Relaxed surfaces of Au9Ti24N16 (Cm)

Miller indices refer to the conventional cell with roughly a = 5.2 Å, b = 9.0 Å, c = 25.5 Å, beta = 90.0°. A slab's termination, or an adsorbate's site, needn't be the most stable one. Unless it was free, the lattice is the bulk crystal's, which may come from another functional.

A (001) slab (9 Au, 16 N and 24 Ti atoms), relaxed in r2SCAN with the first 31 atoms held:
49
Lattice="5.2129 0 0 -2.6006 4.5178 0 0 0 37.7809" pbc="T T F"
Ti 3.434 0.064 11.833
Ti 0.828 1.431 11.836
Ti -1.658 3.008 11.833
N 4.348 1.497 13.083
N -0.872 4.515 13.083
Ti 2.655 1.431 14.314
Ti -0.084 3.015 14.314
Ti 0.042 0.073 14.36
N 0.869 1.503 15.508
N 3.467 3.016 15.507
N 0.884 4.509 15.507
Ti 4.296 1.576 16.702
Ti 1.696 2.933 16.657
Ti -0.777 4.51 16.702
N 2.604 1.51 17.934
N 0.009 3.01 17.934
Ti 0.91 1.575 19.183
Ti 3.516 2.943 19.185
Ti 0.797 4.516 19.185
N 4.344 1.505 20.384
N 1.741 3.011 20.383
N -0.863 4.516 20.384
Ti 2.611 4.515 21.445
Ti 2.607 1.502 21.527
Ti 0.001 3.009 21.527
Au 0.861 1.488 23.744
Au 3.469 3.022 23.745
Au 0.889 4.514 23.745
Ti 0.001 0.001 25.995
Ti 2.609 1.505 25.991
Ti 0.003 3.012 25.991
Au 0.876 1.515 7.368
Au 3.464 3.009 7.371
Au 0.88 4.504 7.371
Ti 4.345 1.502 9.484
Ti -0.866 4.515 9.484
Ti 1.738 3.006 9.579
N 2.606 1.502 10.634
N 0.001 3.008 10.634
N 2.608 4.51 10.637
N 1.738 0 27.121
N -0.867 1.507 27.121
N 1.742 3.012 27.12
Ti 3.475 0 28.27
Ti 0.871 1.507 28.27
Ti -1.733 3.012 28.27
Au 0.001 0.003 30.413
Au 2.61 1.508 30.413
Au 0.005 3.014 30.413
